Relaxed structures from a DFT study of an O vacancy near the interface of amorphous SiO2 on amorphous InGaZnO4 (model 2)

They can include metastable forms and reference structures, such as a clean host or a free molecule. Learned potentials proposed many of the starting structures, and made any amorphous part.

A periodic cell (Ga20In20O149Si35Zn20), relaxed in r2SCAN:
244
Lattice="11 0 0 0 11 0 0 0 26.7144" pbc="T T T"
In 8.384 5.765 0.076
In 10.996 9.037 0.072
Zn 9.014 1.153 0.231
O 6.973 1.433 0.155
O 3.525 9.065 0.157
O 7.24 3.937 0.524
Zn 10.711 3.511 0.625
O 6.71 6.903 0.744
O 6.807 9.479 0.911
Zn 5.891 0.158 0.999
O 9.743 10.547 0.993
Ga 2.543 10.53 1.116
Zn 2.665 7.575 1.249
O 9.742 7.815 1.304
Zn 2.337 2.567 1.725
O 3.961 6.251 1.689
O 4.223 0.059 1.811
O 9.518 2.401 1.781
O 1.438 9.187 1.82
O 0.995 4.087 2.026
O 9.061 5.331 2.082
O 1.616 0.861 2.16
Zn 10.716 6.542 2.334
In 8.501 9.23 2.272
Zn 10.556 0.739 2.447
In 7.884 3.444 2.58
In 5.721 6.672 2.595
O 1.49 6.844 2.945
O 3.527 3.34 2.953
In 2.847 5.259 3.199
O 6.593 2.014 3.372
O 7.464 7.654 3.465
Ga 4.552 10.286 3.49
O 8.942 10.822 3.545
Ga 1.615 8.605 3.643
O 6.745 5.078 3.653
O 3.521 8.779 3.707
In 0.067 3.633 3.826
Ga 8.484 5.993 3.825
O 6.356 10.204 3.758
Zn 4.806 2.419 4.024
Zn 1.91 0.844 4.258
O 0.16 1.656 4.253
Ga 7.361 0.669 4.414
O 9.132 4.075 4.388
O 4.44 6.287 4.412
O 10.069 6.736 4.399
O 3.843 0.654 4.507
O 0.903 10.038 4.624
O 1.549 4.664 5.083
Zn 6.867 8.694 5.123
Zn 10.091 0.124 5.163
Ga 5.717 5.162 5.342
Ga 3.716 7.749 5.447
O 1.787 7.811 5.535
O 8.605 1.337 5.646
O 4.543 3.676 5.58
O 5.019 9.048 5.962
In 0.254 6.377 6.087
O 8.289 9.569 6.114
Ga 2.76 3.639 6.158
O 6.636 6.736 6.151
O 6.152 0.98 6.28
O 2.379 1.817 6.345
In 8.988 3.25 6.377
O 7.012 4.228 6.435
In 4.261 0.129 6.545
Ga 1.08 9.516 6.471
O 10.989 0.01 6.953
O 3.965 6.706 7.013
O 9.528 5.341 7.088
Zn 7.844 0.382 7.294
Zn 6.158 2.68 7.321
O 10.882 3.058 7.29
O 2.68 9.89 7.28
Ga 7.706 5.792 7.36
O 10.854 8.337 7.421
Ga 0.877 1.527 7.458
Zn 5.549 7.779 7.492
Ga 9.032 8.831 7.587
O 2.818 4.158 7.913
O 8.074 2.28 8.133
O 1.054 6.115 8.151
Ga 2.98 5.994 8.364
O 8.175 7.401 8.383
Zn 10.886 4.569 8.487
O 4.345 0.645 8.63
O 8.404 10.142 8.79
Zn 3.326 2.551 8.899
O 5.403 3.05 9.045
O 7.263 5.165 9.12
O 5.436 8.782 9.051
O 1.584 1.613 9.161
Ga 0.669 7.841 9.197
In 3.538 9.704 9.19
O 2.573 7.727 9.525
Ga 8.61 2.723 9.816
O 4.255 5.825 9.761
Ga 8.741 6.178 9.837
Ga 5.656 4.63 9.957
O 0.563 9.612 9.98
Zn 9.888 10.613 10.004
O 9.627 4.385 10.13
O 9.972 1.548 10.226
O 10.322 7.134 10.211
In 7.069 8.97 10.286
In 5.188 1.332 10.495
Ga 0.667 2.168 10.656
O 3.669 2.745 10.876
O 7.367 2.195 11.109
Ga 3.71 7.033 11.132
O 3.513 10.603 11.086
O 7.89 7.127 11.185
O 6.124 10.634 11.311
O 8.776 9.744 11.504
Ga 2.447 3.812 11.681
In 1.57 10.12 11.733
O 5.91 4.748 11.781
Zn 10.712 4.539 11.918
O 5.3 7.839 11.886
O 0.886 1.077 12.137
O 2.918 5.609 12.177
In 9.68 7.922 12.237
O 2.705 8.236 12.246
In 7.696 0.431 12.382
Zn 6.908 3.382 12.698
O 10.805 6.227 12.766
In 6.711 6.411 12.778
In 4.399 9.603 12.772
Zn 1.482 6.984 13.131
O 0.299 9.018 13.276
O 6.187 1.795 13.469
O 2.545 3.369 13.472
O 8.081 4.721 13.547
O 10.341 3.424 13.635
O 8.209 7.552 13.835
O 2.433 10.439 13.801
O 8.992 0.706 13.864
In 0.926 2.029 13.959
In 3.5 5.025 14.197
O 5.578 10.436 14.213
O 5.285 6.183 14.397
Si 1.127 9.795 14.473
Si 9.173 4.082 14.586
Si 5.617 0.957 14.748
O 0.167 0.011 15.008
O 2.193 6.445 15.04
O 4.166 1.521 15.227
Si 9.522 10.956 15.157
O 8.298 3.018 15.448
Si 8.172 8.08 15.362
O 8.961 9.474 15.36
O 4.02 8.201 15.591
Si 5.296 7.205 15.691
O 1.414 8.839 15.734
O 1.64 2.406 15.791
O 9.86 5.006 15.754
O 6.598 8.118 15.769
O 6.609 1.119 16.038
Si 2.52 7.706 16.023
Si 3.18 2.389 16.148
O 3.882 3.966 16.141
O 9.203 0.777 16.503
Si 7.986 1.835 16.498
O 8.849 7.211 16.525
O 5.102 6.2 16.947
Si 9.399 5.812 17.088
Si 4.654 4.723 17.414
O 2.551 7.468 17.608
O 3.218 1.943 17.69
O 5.922 3.87 17.852
O 8.248 5.031 17.914
O 7.964 2.388 18.014
O 10.56 6.151 18.163
O 0.778 0.766 18.406
Si 7.398 3.804 18.521
O 3.641 4.815 18.642
Si 2.05 1.755 18.789
Si 2.583 7.897 19.17
O 1.421 3.167 19.263
O 9.88 9.766 19.257
O 2.996 9.437 19.422
Si 10.877 0.038 19.558
Si 10.864 6.533 19.716
O 1.139 7.518 19.765
O 2.911 1.058 19.976
O 3.658 7.032 19.992
O 7.365 3.84 20.131
Si 3.809 5.441 20.136
O 9.953 1.127 20.35
O 9.702 7.416 20.442
O 0.141 5.133 20.507
Si 2.575 10.574 20.513
Si 9.306 8.982 20.607
O 0.978 10.481 20.622
Si 1.278 3.978 20.658
O 5.272 5.239 20.713
O 2.672 4.73 21.028
O 7.715 9.045 20.971
Si 6.496 4.437 21.366
Si 9.414 0.587 21.791
O 1.008 2.857 21.792
O 9.84 9.974 21.837
O 7.791 0.538 21.891
O 3.212 10.43 21.962
O 7.357 5.46 22.24
Si 7.261 10.013 22.226
O 5.857 3.248 22.25
O 5.671 9.876 22.327
O 10.053 1.517 22.942
Si 4.406 10.598 23.014
Si 0.475 2.265 23.188
O 4.853 1.105 23.365
O 9.627 4.985 23.405
O 8.811 7.399 23.366
Si 8.262 5.872 23.512
Si 5.294 2.629 23.612
O 7.862 9.736 23.716
O 1.391 1.215 24.038
O 3.944 3.367 24.188
O 0.485 3.485 24.233
O 0.94 6.014 24.296
Si 8.878 8.658 24.387
O 3.893 9.916 24.376
Si 10.782 4.896 24.506
O 6.45 2.804 24.749
O 3.216 7.357 24.822
O 10.319 9.154 24.843
O 7.545 5.623 24.909
Si 2.055 6.382 25.41
Si 4.002 8.668 25.385
O 5.584 8.33 25.462
Si 1.204 1.271 25.664
Si 3.46 3.527 25.721
O 8.164 8.171 25.792
O 2.755 4.965 25.925
O 10.229 4.907 26.053
O 10.782 1.835 26.197
O 2.374 2.371 26.262
O 1.534 10.813 26.273
Si 6.362 2.893 26.37
O 1.302 7.153 26.614
Si 6.744 8.251 26.553
O 4.759 3.175 26.67

A periodic cell (Ga20In20O149Si35Zn20, charge +1, net moment 1 μB), relaxed in r2SCAN:
244
Lattice="11 0 0 0 11 0 0 0 26.7144" pbc="T T T"
In 8.402 5.787 0.079
In 10.994 9.038 0.054
Zn 9.023 1.165 0.229
O 6.986 1.456 0.163
O 3.531 9.055 0.159
O 7.249 3.955 0.533
Zn 10.732 3.519 0.605
O 6.716 6.908 0.744
Zn 5.883 0.163 0.946
O 6.793 9.482 0.901
O 9.742 10.551 0.985
Ga 2.545 10.523 1.1
Zn 2.664 7.567 1.235
O 9.736 7.813 1.288
Zn 2.36 2.556 1.708
O 3.955 6.241 1.687
O 4.226 0.066 1.788
O 9.551 2.417 1.801
O 1.44 9.182 1.813
O 1.024 4.088 2.009
O 9.078 5.336 2.092
O 1.621 0.856 2.155
In 8.492 9.232 2.248
Zn 10.714 6.559 2.333
Zn 10.569 0.728 2.433
In 7.894 3.45 2.571
In 5.719 6.665 2.583
O 3.503 3.316 2.997
O 1.483 6.84 2.954
In 2.832 5.246 3.175
O 6.608 2.023 3.374
O 7.462 7.653 3.454
Ga 4.561 10.277 3.453
O 8.946 10.815 3.533
O 6.753 5.077 3.646
Ga 1.627 8.604 3.629
O 3.534 8.768 3.702
In 0.054 3.608 3.775
Ga 8.489 6.002 3.822
O 6.36 10.202 3.757
Zn 4.821 2.404 4.021
Zn 1.923 0.839 4.231
O 0.171 1.647 4.267
Ga 7.377 0.668 4.392
O 9.147 4.082 4.4
O 4.436 6.263 4.413
O 10.057 6.759 4.422
O 3.854 0.636 4.489
O 0.917 10.025 4.618
Zn 10.097 0.103 5.14
O 1.533 4.652 5.082
Zn 6.877 8.693 5.1
Ga 5.732 5.152 5.324
Ga 3.721 7.726 5.438
O 1.797 7.799 5.545
O 8.617 1.329 5.64
O 4.575 3.654 5.607
O 5.025 9.025 5.961
Ga 2.769 3.637 6.123
In 0.269 6.351 6.073
O 6.649 6.731 6.138
O 8.289 9.571 6.107
O 6.158 0.976 6.261
O 2.388 1.816 6.318
In 9.002 3.236 6.372
O 7.04 4.232 6.423
In 4.286 0.087 6.505
Ga 1.09 9.492 6.459
O 10.982 10.979 6.937
O 3.97 6.693 7.025
O 9.554 5.326 7.123
Zn 7.841 0.376 7.269
Zn 6.142 2.692 7.261
Ga 7.734 5.794 7.331
O 2.682 9.9 7.278
Ga 0.878 1.502 7.39
O 10.859 3.021 7.361
O 10.864 8.322 7.433
Zn 5.564 7.765 7.472
Ga 9.047 8.834 7.567
O 2.812 4.13 7.895
O 8.057 2.268 8.135
O 1.064 6.101 8.174
Ga 2.982 5.961 8.357
O 8.186 7.406 8.369
Zn 10.903 4.557 8.513
O 4.397 0.633 8.595
Zn 3.36 2.498 8.806
O 8.382 10.128 8.783
O 5.418 3.078 9.016
O 5.425 8.742 9.047
O 1.636 1.525 9.085
O 7.289 5.174 9.104
Ga 0.661 7.818 9.202
In 3.547 9.7 9.169
O 2.571 7.726 9.551
Ga 8.622 2.684 9.808
O 4.21 5.768 9.799
Ga 8.743 6.2 9.817
Ga 5.692 4.66 9.921
O 0.516 9.585 10.001
Zn 9.844 10.575 10.007
O 9.983 1.507 10.205
O 9.608 4.349 10.218
O 10.326 7.104 10.238
In 7.061 8.966 10.255
In 5.319 1.34 10.385
Ga 0.712 2.007 10.556
O 3.658 2.591 10.809
O 7.37 2.151 11.102
Ga 3.671 7.058 11.123
O 3.474 10.546 11.065
O 7.872 7.122 11.177
O 6.094 10.619 11.286
O 8.731 9.743 11.516
Ga 2.794 3.828 11.714
In 1.555 10.072 11.73
O 5.918 4.728 11.767
O 5.264 7.848 11.871
O 0.944 1.096 12.112
Zn 10.148 4.659 12.127
O 2.942 5.617 12.211
In 9.644 7.96 12.255
O 2.675 8.211 12.297
In 7.61 0.375 12.453
Zn 6.943 3.373 12.677
O 10.742 6.287 12.85
In 6.654 6.439 12.751
In 4.378 9.62 12.761
Zn 1.443 6.979 13.167
O 0.279 9.058 13.28
O 8.253 4.671 13.432
O 6.179 1.843 13.496
O 2.645 3.354 13.465
O 10.403 3.388 13.705
O 8.98 0.716 13.848
O 8.149 7.548 13.83
O 2.42 10.476 13.796
In 1.006 2.013 13.943
O 5.619 10.47 14.158
In 3.471 5.051 14.293
O 5.293 6.182 14.409
Si 1.119 9.822 14.477
Si 9.211 4.035 14.637
Si 5.612 0.976 14.759
O 0.161 0.044 15.003
O 2.157 6.46 15.08
Si 9.513 10.972 15.146
O 4.154 1.5 15.246
O 8.958 9.479 15.326
O 8.237 3.03 15.443
Si 8.156 8.088 15.359
O 4.013 8.202 15.573
Si 5.296 7.217 15.703
O 1.414 8.867 15.732
O 1.663 2.458 15.774
O 9.862 4.979 15.792
O 6.589 8.143 15.79
Si 2.514 7.735 16.046
O 6.594 1.115 16.055
Si 3.191 2.39 16.176
O 3.905 3.961 16.166
O 9.189 0.793 16.489
Si 7.965 1.841 16.514
O 8.852 7.204 16.495
O 5.095 6.21 16.951
Si 9.398 5.823 17.108
Si 4.659 4.735 17.446
O 2.563 7.513 17.626
O 3.204 1.938 17.709
O 5.924 3.884 17.883
O 8.241 5.051 17.929
O 7.967 2.405 18.021
O 10.558 6.18 18.17
O 0.768 0.781 18.42
Si 7.404 3.818 18.547
O 3.627 4.835 18.652
Si 2.036 1.767 18.815
Si 2.586 7.921 19.199
O 1.416 3.187 19.269
O 9.871 9.778 19.262
O 3 9.458 19.454
Si 10.866 0.05 19.573
Si 10.862 6.553 19.73
O 1.138 7.535 19.775
O 2.898 1.079 20.003
O 3.659 7.045 20.009
O 7.381 3.85 20.152
Si 3.803 5.453 20.154
O 9.941 1.14 20.359
O 9.695 7.431 20.45
O 0.136 5.15 20.511
Si 2.565 10.594 20.542
Si 9.294 8.996 20.613
O 0.968 10.493 20.636
Si 1.27 3.994 20.669
O 5.273 5.234 20.705
O 2.665 4.743 21.042
O 7.702 9.058 20.97
Si 6.495 4.446 21.379
Si 9.4 0.599 21.801
O 0.995 2.869 21.795
O 9.827 9.986 21.843
O 7.777 0.55 21.896
O 3.193 10.456 21.994
Si 7.245 10.024 22.226
O 5.857 3.253 22.255
O 7.341 5.478 22.253
O 5.654 9.887 22.323
O 10.043 1.525 22.952
Si 4.403 10.612 23.029
Si 0.467 2.271 23.191
O 4.863 1.113 23.388
O 9.619 4.991 23.404
O 8.813 7.41 23.367
Si 8.259 5.884 23.519
Si 5.299 2.639 23.62
O 7.845 9.742 23.716
O 1.391 1.224 24.036
O 3.948 3.378 24.192
O 0.478 3.489 24.24
O 0.936 6.019 24.286
Si 8.872 8.672 24.381
O 3.898 9.928 24.394
Si 10.777 4.903 24.501
O 6.455 2.825 24.756
O 3.209 7.361 24.814
O 10.312 9.177 24.834
O 7.55 5.638 24.921
Si 2.05 6.385 25.4
Si 4.002 8.665 25.381
O 5.581 8.315 25.453
Si 1.21 1.273 25.66
Si 3.463 3.538 25.723
O 8.165 8.185 25.792
O 2.748 4.971 25.927
O 10.234 4.918 26.053
O 10.791 1.837 26.204
O 2.384 2.371 26.265
O 1.536 10.812 26.266
Si 6.369 2.915 26.375
Si 6.74 8.25 26.543
O 1.296 7.156 26.607
O 4.763 3.192 26.679

A periodic cell (Ga20In20O149Si35Zn20, charge +2), relaxed in r2SCAN:
244
Lattice="11 0 0 0 11 0 0 0 26.7144" pbc="T T T"
In 8.39 5.709 0.019
O 1.37 6.951 0.037
O 6.999 1.34 0.122
Zn 8.995 1.016 0.173
O 3.578 9.025 0.155
O 7.259 3.876 0.514
Zn 10.656 3.342 0.584
O 6.742 6.858 0.704
O 6.884 9.422 0.885
O 9.798 10.438 0.922
Zn 5.905 0.067 0.971
Ga 2.583 10.476 1.09
O 9.89 7.663 1.192
Zn 2.791 7.579 1.294
Zn 2.28 2.578 1.637
O 9.494 2.252 1.748
Zn 0.074 6.171 1.67
O 4.053 6.227 1.727
O 1.49 9.119 1.808
O 4.258 10.979 1.835
O 0.891 4.08 1.984
O 9.127 5.287 2.024
O 1.637 0.822 2.092
In 8.643 9.067 2.151
Zn 10.602 0.657 2.375
In 7.969 3.453 2.539
In 5.842 6.631 2.59
O 3.424 3.267 2.958
O 1.465 6.718 2.96
In 2.962 5.258 3.239
O 6.662 1.981 3.272
O 7.578 7.631 3.413
O 9.057 10.689 3.446
Ga 4.592 10.204 3.521
Ga 1.568 8.469 3.626
O 6.883 5.075 3.671
Ga 8.693 6.008 3.747
O 3.499 8.727 3.723
O 6.408 10.166 3.746
Zn 4.848 2.348 3.857
In 0.205 3.527 3.909
Ga 7.531 0.595 4.125
Zn 1.973 0.693 4.108
O 0.231 1.526 4.249
O 9.247 4.055 4.339
O 4.552 6.285 4.442
O 3.894 0.606 4.501
O 0.913 9.93 4.619
O 9.983 6.822 4.716
O 1.718 4.635 5.051
Zn 6.97 8.653 5.072
Zn 10.097 10.963 5.139
Ga 5.855 5.142 5.319
O 4.696 3.639 5.385
Ga 3.763 7.746 5.431
O 8.551 1.23 5.557
O 1.815 7.719 5.569
O 5.097 9.046 5.9
Ga 2.972 3.564 6.013
In 0.345 6.198 6.08
O 8.448 9.475 6.055
O 6.71 6.713 6.24
O 2.514 1.784 6.338
In 8.932 3.189 6.256
O 7.049 4.195 6.532
Ga 1.148 9.435 6.459
In 4.247 0.165 6.59
O 6.125 0.957 6.639
O 10.975 3.166 6.664
O 0.057 10.982 6.946
Ga 0.84 1.614 7.097
O 4.005 6.791 7.058
Zn 7.86 0.272 7.224
O 9.623 5.315 7.349
O 2.742 9.825 7.266
Ga 7.791 5.75 7.419
Zn 6.274 2.639 7.533
Zn 5.581 7.878 7.471
Ga 9.098 8.685 7.534
O 10.975 8.299 7.558
O 3.171 4.063 7.761
O 8.308 2.292 8.14
O 1.247 5.874 8.187
Ga 3.174 5.811 8.291
Zn 0.062 4.198 8.403
O 8.173 7.386 8.499
O 4.087 0.757 8.745
O 8.466 10.043 8.699
O 1.085 2.357 8.891
Zn 3.232 2.53 8.893
Ga 0.788 7.464 9.097
O 5.372 8.85 9.064
O 7.417 5.064 9.227
O 5.536 2.997 9.257
In 3.434 9.806 9.257
O 2.512 7.872 9.698
O 4.277 5.809 9.811
Zn 10.014 10.225 9.801
Ga 8.662 2.785 9.852
Ga 8.911 6.137 9.867
Ga 5.767 4.66 9.954
O 0.904 10.481 10.079
O 9.833 4.329 10.232
O 10.406 7.245 10.216
In 7.106 8.841 10.198
Ga 0.554 1.372 10.307
O 9.699 1.258 10.414
In 5.12 1.365 10.713
O 3.456 2.742 10.817
Ga 3.691 7.199 11.142
O 7.474 2.372 11.216
O 3.691 10.724 11.21
O 6.375 10.657 11.24
O 7.976 6.902 11.296
O 8.917 9.536 11.334
O 5.433 7.82 11.755
In 8.215 0.482 11.894
Ga 3.653 4.13 11.902
O 5.618 4.646 11.87
O 1.053 1.421 12.012
In 1.784 10.363 12.049
Zn 10.431 4.699 12.089
O 3.008 5.864 12.248
In 9.61 7.908 12.428
O 2.868 8.506 12.41
In 4.853 9.65 12.621
Zn 6.83 3.256 12.849
O 10.899 6.36 12.815
In 6.627 6.317 12.858
O 5.46 1.943 13.033
Zn 1.489 7.333 13.193
O 0.288 9.179 13.355
O 2.842 3.618 13.461
O 10.389 3.463 13.586
O 7.994 4.532 13.692
O 8.289 0.195 13.861
In 1.222 2.228 13.864
O 8.094 7.384 13.935
O 1.912 0.079 14.065
O 5.231 10.636 14.303
O 5.112 6.401 14.435
Si 5.217 1.225 14.497
In 3.226 5.321 14.483
Si 9.241 3.984 14.658
Si 0.758 10.12 14.662
O 10.598 0.143 15.126
O 1.957 6.792 15.121
O 3.82 1.727 15.153
Si 9.021 10.726 15.194
O 8.7 2.752 15.539
Si 8.03 7.901 15.483
O 9.055 9.131 15.467
O 6.297 1.81 15.567
O 3.868 8.462 15.626
O 1.532 2.965 15.715
O 9.873 5.04 15.728
Si 5.122 7.447 15.726
O 6.476 8.291 15.754
O 1.285 9.201 15.869
Si 2.367 8.04 16.116
Si 3.026 2.663 16.179
O 3.843 4.168 16.256
Si 7.679 1.822 16.393
O 8.319 0.354 16.489
O 8.406 6.882 16.66
O 4.834 6.487 16.993
Si 9.421 5.715 17.149
Si 4.704 4.948 17.457
O 3.033 2.023 17.632
O 6.172 4.365 17.552
O 2.41 7.675 17.664
O 7.556 2.29 17.927
O 8.669 4.669 18.112
O 10.576 6.349 18.093
O 0.669 0.866 18.429
Si 7.376 3.79 18.477
Si 1.948 1.842 18.805
O 3.891 4.756 18.809
Si 2.532 7.985 19.249
O 1.36 3.27 19.266
O 9.859 9.822 19.256
O 2.959 9.512 19.524
Si 10.806 0.117 19.597
Si 10.823 6.613 19.697
O 2.863 1.153 19.949
O 3.65 7.071 19.949
O 1.113 7.565 19.872
O 7.058 3.824 20.039
Si 3.805 5.504 20.258
O 9.841 1.176 20.38
O 9.63 7.466 20.396
O 0.036 5.19 20.461
Si 9.254 9.029 20.585
Si 2.531 10.693 20.554
Si 1.19 4.063 20.667
O 0.932 10.622 20.667
O 7.665 9.088 20.944
O 2.565 4.842 21.038
O 5.169 5.355 21.061
Si 6.415 4.403 21.407
Si 9.348 0.607 21.829
O 0.933 2.928 21.798
O 9.793 9.998 21.832
O 7.731 0.542 21.973
O 3.193 10.596 21.992
O 5.839 3.152 22.25
O 7.477 5.293 22.196
Si 7.218 9.997 22.241
O 5.629 9.826 22.34
O 10.027 1.522 22.972
Si 4.391 10.569 23.045
Si 0.464 2.251 23.183
O 8.813 7.337 23.303
O 9.718 4.954 23.427
O 4.921 1.014 23.522
Si 8.321 5.793 23.471
Si 5.331 2.559 23.639
O 7.853 9.665 23.71
O 1.389 1.16 23.988
O 3.97 3.294 24.199
O 0.528 3.417 24.295
Si 8.898 8.586 24.331
O 3.818 9.796 24.335
O 1.017 5.944 24.374
Si 10.843 4.841 24.545
O 6.498 2.794 24.752
O 10.354 9.062 24.775
O 7.581 5.552 24.86
O 3.268 7.241 24.929
O 5.624 8.325 25.432
Si 4.032 8.601 25.379
Si 2.135 6.24 25.498
Si 1.214 1.17 25.613
Si 3.5 3.397 25.733
O 8.207 8.095 25.754
O 2.815 4.83 26.01
O 10.279 4.855 26.097
O 10.787 1.703 26.169
O 2.386 2.255 26.249
O 1.563 10.712 26.23
Si 6.398 2.81 26.368
Si 6.788 8.209 26.511
O 4.786 3.025 26.689
In 0.064 8.979 26.702

A periodic cell (Ga20In20O149Si35Zn20, charge +2), relaxed in r2SCAN:
244
Lattice="11 0 0 0 11 0 0 0 26.7144" pbc="T T T"
In 10.982 9.038 0.027
In 8.41 5.81 0.075
Zn 9.021 1.17 0.215
O 6.989 1.474 0.169
O 3.524 9.047 0.154
O 7.247 3.974 0.54
Zn 10.736 3.523 0.585
O 6.713 6.916 0.742
Zn 5.865 0.168 0.901
O 6.768 9.485 0.888
O 9.729 10.548 0.972
Ga 2.537 10.516 1.078
Zn 2.654 7.562 1.215
O 9.722 7.803 1.26
Zn 2.368 2.556 1.677
O 3.941 6.236 1.684
O 4.215 0.071 1.766
O 9.572 2.426 1.819
O 1.428 9.181 1.798
O 1.032 4.093 1.992
O 1.607 0.859 2.136
O 9.082 5.338 2.093
In 8.476 9.225 2.217
Zn 10.711 6.562 2.31
Zn 10.564 0.712 2.411
In 7.891 3.453 2.557
In 5.709 6.66 2.568
O 3.469 3.299 3.022
O 1.468 6.84 2.957
In 2.812 5.239 3.157
O 6.606 2.032 3.376
O 7.447 7.654 3.445
Ga 4.552 10.27 3.421
O 8.937 10.797 3.518
O 6.75 5.08 3.64
Ga 1.615 8.605 3.608
In 0.034 3.582 3.727
O 3.521 8.764 3.701
O 6.346 10.194 3.746
Ga 8.485 6.01 3.808
Zn 4.814 2.394 4.004
Zn 1.923 0.83 4.176
O 0.176 1.642 4.295
Ga 7.37 0.657 4.363
O 9.146 4.079 4.394
O 4.424 6.256 4.416
O 10.036 6.782 4.422
O 3.845 0.624 4.463
O 0.908 10.017 4.606
Zn 10.088 0.083 5.113
O 1.518 4.649 5.076
Zn 6.861 8.695 5.079
Ga 5.737 5.155 5.307
Ga 3.704 7.72 5.428
O 8.6 1.294 5.631
O 4.594 3.65 5.618
O 1.778 7.797 5.555
In 0.267 6.333 6.037
O 5.01 9.018 5.962
Ga 2.78 3.659 6.102
O 8.26 9.546 6.13
O 6.137 0.953 6.242
O 6.647 6.719 6.151
O 2.425 1.833 6.292
In 8.986 3.205 6.34
O 7.049 4.227 6.417
Ga 1.068 9.476 6.447
In 4.257 0.084 6.479
O 10.973 10.971 6.917
O 3.945 6.704 7.037
O 9.569 5.313 7.107
Zn 6.107 2.678 7.18
Zn 7.81 0.338 7.257
Ga 0.881 1.504 7.264
O 10.826 2.987 7.344
Ga 7.755 5.771 7.315
O 2.654 9.902 7.278
Zn 5.558 7.762 7.451
O 10.837 8.334 7.469
Ga 9.002 8.791 7.584
O 2.772 4.151 7.885
O 8.034 2.231 8.117
O 1.049 6.119 8.194
Zn 10.936 4.538 8.446
Ga 2.962 5.973 8.367
O 8.174 7.341 8.398
O 4.387 0.617 8.579
Zn 3.357 2.554 8.822
O 8.278 10.046 8.808
O 5.386 3.092 8.94
O 1.637 1.582 8.983
O 7.364 5.072 9.123
O 5.38 8.662 9.068
In 3.546 9.688 9.146
Ga 0.64 7.824 9.207
O 2.546 7.722 9.604
Ga 8.607 2.663 9.777
Ga 5.719 4.665 9.814
O 4.222 5.755 9.81
Ga 8.783 6.157 9.823
O 0.475 9.627 10.042
Zn 9.695 10.414 10.057
O 9.862 1.364 10.209
O 9.693 4.281 10.208
In 5.342 1.336 10.316
O 10.305 7.135 10.269
In 6.973 8.858 10.325
Ga 0.62 1.561 10.394
O 3.664 2.544 10.823
O 3.437 10.512 11.045
O 7.344 2.155 11.081
O 7.852 6.963 11.219
Ga 3.684 7.075 11.15
O 6.05 10.61 11.27
O 8.628 9.634 11.585
O 5.713 4.575 11.772
In 1.566 9.99 11.769
Ga 3.793 3.953 11.895
O 5.322 7.86 11.862
O 0.991 1.107 12.06
Zn 10.156 4.677 12.1
O 3.108 5.651 12.291
In 9.617 7.907 12.314
O 2.728 8.22 12.358
In 7.513 0.318 12.51
Zn 7.031 3.329 12.671
In 4.401 9.664 12.747
O 10.789 6.279 12.849
In 6.619 6.389 12.804
Zn 1.445 7.045 13.239
O 0.323 9.025 13.343
O 8.288 4.649 13.374
O 6.116 1.897 13.494
O 3.022 3.354 13.466
O 10.496 3.433 13.667
O 8.954 0.756 13.794
In 1.218 2.125 13.804
O 2.428 10.539 13.781
O 8.139 7.49 13.866
O 5.684 10.515 14.126
In 3.39 5.125 14.441
O 5.296 6.201 14.454
Si 1.14 9.891 14.507
Si 9.284 4.048 14.607
Si 5.614 1.018 14.774
O 0.159 0.114 14.941
Si 9.518 0.015 15.088
O 2.104 6.56 15.154
O 8.963 9.508 15.226
O 4.15 1.457 15.305
O 8.309 3.04 15.4
Si 8.179 8.112 15.37
O 4.041 8.23 15.607
O 1.713 2.608 15.665
Si 5.323 7.244 15.748
O 9.878 5.035 15.753
O 6.618 8.168 15.823
O 1.477 9 15.798
O 6.614 1.184 16.044
Si 2.534 7.829 16.115
Si 3.205 2.426 16.178
O 3.951 3.976 16.214
O 9.189 0.791 16.455
Si 8.005 1.879 16.499
O 8.922 7.27 16.506
O 5.112 6.234 16.99
Si 9.43 5.86 17.097
Si 4.687 4.759 17.499
O 3.121 1.949 17.691
O 2.593 7.573 17.681
O 5.949 3.902 17.923
O 8.249 5.093 17.889
O 8.024 2.458 17.996
O 10.587 6.18 18.171
O 0.72 0.804 18.422
Si 7.445 3.857 18.551
O 3.626 4.858 18.675
Si 1.982 1.79 18.824
O 1.377 3.218 19.268
Si 2.59 7.948 19.266
O 9.846 9.789 19.259
O 3.01 9.48 19.526
Si 10.831 0.064 19.581
Si 10.858 6.571 19.74
O 1.127 7.561 19.799
O 2.863 1.112 20.001
O 3.646 7.048 20.069
O 7.428 3.892 20.154
Si 3.794 5.455 20.189
O 9.902 1.15 20.365
O 9.67 7.439 20.431
O 0.125 5.175 20.532
Si 9.264 9.002 20.607
O 0.942 10.519 20.64
Si 2.539 10.637 20.573
Si 1.247 4.007 20.681
O 5.271 5.215 20.708
O 7.671 9.061 20.959
O 2.653 4.733 21.061
Si 6.511 4.452 21.38
Si 9.366 0.602 21.805
O 0.96 2.871 21.791
O 9.796 9.989 21.84
O 7.743 0.552 21.895
O 3.154 10.541 22.033
O 5.892 3.243 22.249
Si 7.206 10.026 22.213
O 7.325 5.501 22.261
O 5.614 9.893 22.302
O 10.014 1.522 22.959
Si 4.391 10.636 23.042
Si 0.439 2.27 23.188
O 4.895 1.117 23.424
O 9.602 4.992 23.402
O 8.816 7.419 23.363
Si 8.252 5.899 23.521
Si 5.324 2.649 23.62
O 7.802 9.738 23.704
O 1.373 1.225 24.026
O 3.966 3.39 24.18
O 0.458 3.485 24.241
O 0.924 6.017 24.272
Si 8.852 8.689 24.367
O 3.892 9.939 24.402
Si 10.764 4.904 24.492
O 6.473 2.854 24.76
O 3.19 7.367 24.799
O 10.287 9.212 24.819
O 7.547 5.659 24.927
Si 2.038 6.383 25.384
O 5.566 8.3 25.441
Si 3.99 8.662 25.37
Si 1.206 1.274 25.648
Si 3.466 3.543 25.706
O 8.154 8.203 25.785
O 2.741 4.971 25.913
O 10.23 4.925 26.049
O 10.79 1.836 26.209
O 2.387 2.37 26.25
O 1.527 10.811 26.252
Si 6.37 2.935 26.376
Si 6.725 8.251 26.528
O 1.283 7.153 26.596
O 4.76 3.2 26.675
